Relaxed structures from a DFT study of P on Ge's site next to P on Si's site in SiGe (F-43m); an ordered alloy

They can include metastable forms, forms that only their symmetry keeps from distorting, and reference structures, such as a clean host or a free molecule. Many lattices were held, and may come from another functional. Learned potentials proposed many of the starting structures, and made any amorphous part.

A supercell with the defect (107 Ge, 2 P and 107 Si atoms), relaxed in r2SCAN:
216
Lattice="-0.0001 0 -16.6403 16.6402 0 0.0001 0 -16.6402 0" pbc="T T T"
Ge 5.547 -16.635 -16.635
Ge 8.272 -13.819 -16.609
Ge 5.53 -11.077 -16.631
Ge 11.089 -11.093 -16.635
Ge 16.62 -11.114 -16.638
Ge 2.776 -8.323 -16.638
Ge 5.567 -5.526 -16.638
P 10.896 -16.443 -16.416
Si 1.38 -15.254 -15.255
Si 4.145 -12.471 -15.25
Si 15.218 -12.513 -15.259
Si 1.373 -9.711 -15.258
Si 6.925 -9.692 -15.25
Si 12.478 -9.705 -15.253
Si 4.165 -6.92 -15.258
Si 9.708 -6.927 -15.255
Si 15.251 -6.928 -15.261
Si 1.382 -4.158 -15.261
Si 6.966 -4.124 -15.259
Si 12.476 -4.122 -15.299
Si 4.158 -1.384 -15.253
Si 15.215 -1.383 -15.299
Si 6.908 -15.234 -15.235
Si 12.347 -15.225 -15.218
Si 9.687 -12.454 -15.235
Si 9.678 -1.254 -15.218
Ge 5.524 -13.854 -13.854
Ge 16.63 -13.87 -13.869
Ge 2.762 -11.089 -13.864
Ge 8.307 -11.071 -13.854
Ge 13.86 -11.097 -13.866
Ge 5.543 -8.308 -13.864
Ge 11.092 -8.315 -13.867
Ge 16.635 -8.318 -13.87
Ge 2.771 -5.542 -13.87
Ge 8.324 -5.536 -13.869
Ge 13.861 -5.52 -13.893
Ge 5.55 -2.767 -13.866
Ge 16.614 -2.767 -13.893
Ge 11.094 -2.72 -13.91
Ge 2.768 0.001 -13.868
Ge 13.814 -0.001 -13.91
Ge 8.266 -16.607 -13.812
Ge 11.06 -13.813 -13.812
Si 15.22 -15.257 -12.509
Si 4.146 -15.25 -12.472
Si 9.686 -15.234 -12.454
Si 1.374 -12.48 -12.481
Si 6.925 -12.472 -12.472
Si 12.471 -12.448 -12.45
Si 4.155 -9.702 -12.48
Si 9.703 -9.693 -12.472
Si 15.25 -9.708 -12.487
Si 1.386 -6.933 -12.488
Si 6.933 -6.921 -12.481
Si 12.479 -6.916 -12.497
Si 4.161 -4.157 -12.487
Si 15.249 -4.155 -12.49
Si 9.71 -4.126 -12.509
Si 1.369 -1.386 -12.497
Si 6.901 -1.378 -12.45
Si 12.475 -1.382 -12.48
Ge 5.528 -16.632 -11.073
Ge 11.088 -16.635 -11.092
Ge 2.762 -13.864 -11.089
Ge 8.307 -13.854 -11.07
Ge 13.86 -13.866 -11.096
Ge 5.541 -11.088 -11.087
Ge 11.086 -11.075 -11.074
Ge 16.634 -11.093 -11.093
Ge 2.77 -8.317 -11.094
Ge 8.317 -8.309 -11.089
Ge 13.863 -8.317 -11.104
Ge 0 -5.547 -11.105
Ge 5.546 -5.541 -11.093
Ge 11.092 -5.528 -11.111
Ge 2.77 -2.77 -11.104
Ge 8.319 -2.767 -11.096
Ge 13.865 -2.772 -11.097
Ge 16.622 0.002 -11.111
Si 1.375 -15.257 -9.711
Si 12.478 -15.252 -9.706
Si 6.924 -15.249 -9.692
Si 4.156 -12.48 -9.703
Si 9.702 -12.471 -9.692
Si 15.25 -12.485 -9.709
Si 1.386 -9.709 -9.709
Si 6.933 -9.703 -9.703
Si 12.48 -9.7 -9.703
Si 4.162 -6.933 -9.709
Si 9.71 -6.922 -9.711
Si 15.257 -6.939 -9.72
Si 1.392 -4.163 -9.72
Si 6.938 -4.157 -9.709
Si 12.481 -4.159 -9.712
Si 4.154 -1.387 -9.703
Si 9.706 -1.384 -9.706
Si 15.252 -1.387 -9.712
Ge 5.543 -13.864 -8.307
Ge 11.092 -13.868 -8.315
Ge 16.635 -13.87 -8.318
Ge 2.771 -11.094 -8.317
Ge 8.317 -11.089 -8.307
Ge 13.864 -11.102 -8.317
Ge 0 -8.324 -8.324
Ge 5.548 -8.318 -8.317
Ge 11.093 -8.325 -8.322
Ge 13.87 -5.556 -8.335
Ge 2.777 -5.547 -8.323
Ge 8.323 -5.542 -8.318
Ge 0.01 -2.776 -8.335
Ge 5.555 -2.77 -8.318
Ge 11.096 -2.774 -8.323
Ge 2.778 0 -8.322
Ge 8.321 0.001 -8.315
Ge 13.868 -0.002 -8.323
Si 12.488 -6.951 -6.952
Si 15.269 -4.175 -6.96
Si 1.405 -1.394 -6.953
Si 4.166 -15.257 -6.92
Si 9.708 -15.255 -6.929
Si 15.254 -15.261 -6.931
Si 1.387 -12.487 -6.934
Si 6.934 -12.48 -6.921
Si 12.48 -12.494 -6.92
Si 4.162 -9.709 -6.933
Si 9.71 -9.712 -6.92
Si 15.256 -9.718 -6.939
Si 1.393 -6.939 -6.94
Si 6.94 -6.934 -6.934
Si 4.171 -4.163 -6.939
Si 9.714 -4.16 -6.931
Si 6.947 -1.387 -6.92
Si 12.485 -1.392 -6.937
Ge 13.869 -8.334 -5.555
Ge 0.007 -5.554 -5.554
Ge 11.103 -5.576 -5.575
Ge 2.787 -2.776 -5.555
Ge 13.888 -2.794 -5.578
Ge 0.029 -0.009 -5.575
Ge 2.771 -13.87 -5.541
Ge 8.324 -13.871 -5.535
Ge 13.864 -13.89 -5.525
Ge 0.001 -11.104 -5.546
Ge 5.547 -11.093 -5.539
Ge 11.093 -11.115 -5.525
Ge 2.777 -8.324 -5.547
Ge 8.323 -8.318 -5.541
Ge 5.557 -5.547 -5.546
Ge 8.344 -2.77 -5.525
Ge 5.568 0.001 -5.525
Ge 11.098 -0.004 -5.547
Si 1.383 -15.261 -4.16
Si 4.162 -12.486 -4.157
Si 15.25 -12.489 -4.157
Si 1.392 -9.719 -4.163
Si 6.939 -9.708 -4.156
Si 12.481 -9.712 -4.159
Si 15.268 -6.957 -4.174
Si 4.172 -6.939 -4.163
Si 9.714 -6.93 -4.16
Si 1.41 -4.174 -4.174
Si 6.942 -4.156 -4.157
Si 12.521 -4.215 -4.216
Si 4.166 -1.387 -4.159
Si 15.309 -1.427 -4.216
Si 6.967 -15.26 -4.124
Si 12.483 -15.296 -4.129
Si 9.713 -12.514 -4.124
Si 9.75 -1.389 -4.129
Ge 5.551 -13.868 -2.766
Ge 16.616 -13.893 -2.768
Ge 2.771 -11.104 -2.768
Ge 8.321 -11.098 -2.766
Ge 13.865 -11.099 -2.771
Ge 0.008 -8.335 -2.775
Ge 5.557 -8.317 -2.768
Ge 11.096 -8.324 -2.773
Ge 2.788 -5.555 -2.776
Ge 13.886 -5.576 -2.791
Ge 8.346 -5.522 -2.768
Ge 0.029 -2.792 -2.791
Ge 5.552 -2.772 -2.771
Ge 11.192 -2.828 -2.832
Ge 13.922 -0.098 -2.833
Ge 2.777 -0.002 -2.773
Ge 11.1 -13.918 -2.716
Ge 8.372 -0.006 -2.715
P 12.58 -1.486 -1.516
Si 4.159 -15.253 -1.384
Si 15.218 -15.3 -1.389
Si 1.371 -12.495 -1.387
Si 6.907 -12.454 -1.379
Si 12.476 -12.482 -1.381
Si 4.156 -9.702 -1.387
Si 9.706 -9.705 -1.384
Si 15.252 -9.712 -1.387
Si 1.401 -6.948 -1.396
Si 6.948 -6.917 -1.387
Si 12.485 -6.936 -1.392
Si 4.165 -4.158 -1.388
Si 15.299 -4.205 -1.424
Si 9.753 -4.124 -1.389
Si 1.39 -1.391 -1.392
Si 6.935 -1.383 -1.381
Si 9.688 -15.234 -1.251
Ge 13.906 -2.812 -0.1
Ge 2.769 -13.868 0.002
Ge 13.81 -13.919 -0.001
Ge 8.321 -8.316 0.002
Ge 13.868 -8.323 -0.001
Ge 0.022 -5.569 -0.007
Ge 11.098 -5.547 -0.004
Ge 2.777 -2.774 -0.002
Ge 8.372 -2.716 -0.001
Ge 0.001 -0.004 -0.004
